Relaxed point defects in TiPd4In3 (I4/mmm)

Each is one defect in a periodic cell, named by the atoms that it adds and removes. Nearby atoms may have rearranged, and its site needn't be the most stable one. Unless it was free, the lattice is the bulk crystal's, which may come from another functional.

One interstitial H atom (HIn15Pd20Ti5), relaxed in r2SCAN with the lattice free:
41
Lattice="-6.9212 2.3156 6.3827 6.9212 -2.3156 6.3827 2.3058 6.943 6.3827" pbc="T T T"
In 0.056 -0.016 3.174
Pd 0.02 2.269 4.841
Pd 2.353 -0.011 4.865
In 4.642 0.063 6.38
Ti -2.292 2.31 6.38
Ti 2.322 2.311 6.38
In 0.003 4.557 6.38
Pd 2.353 -0.011 7.895
Pd 6.925 -0.037 7.899
Pd -4.61 2.329 7.888
Pd 0.02 2.269 7.919
Pd 4.625 2.352 7.917
Pd 2.291 4.63 7.894
Pd -2.279 4.662 7.899
Pd 0.008 6.94 8.128
In 2.322 2.311 9.535
In 6.942 2.272 9.508
In -2.297 2.351 9.509
In 0.056 -0.016 9.585
In 4.624 0.035 9.633
In -4.599 4.627 9.607
In 0.02 4.588 9.634
In 4.585 4.639 9.581
In -2.337 6.955 9.561
Pd 6.93 4.625 11.014
Pd 0.003 2.279 11.242
Pd 4.643 2.346 11.243
Pd -2.297 4.668 11.225
Pd -4.63 6.946 11.248
Pd 0.015 6.941 11.233
Pd 2.311 0.013 11.253
Pd 2.334 4.612 11.254
In 2.322 2.313 12.762
Ti 0.015 4.629 12.762
Ti 4.631 4.633 12.762
H 6.98 4.622 12.762
In 2.327 6.926 12.762
In -2.297 6.957 12.762
Ti -4.603 9.248 12.762
Pd 2.334 4.612 14.271
Pd 0.015 6.941 14.292
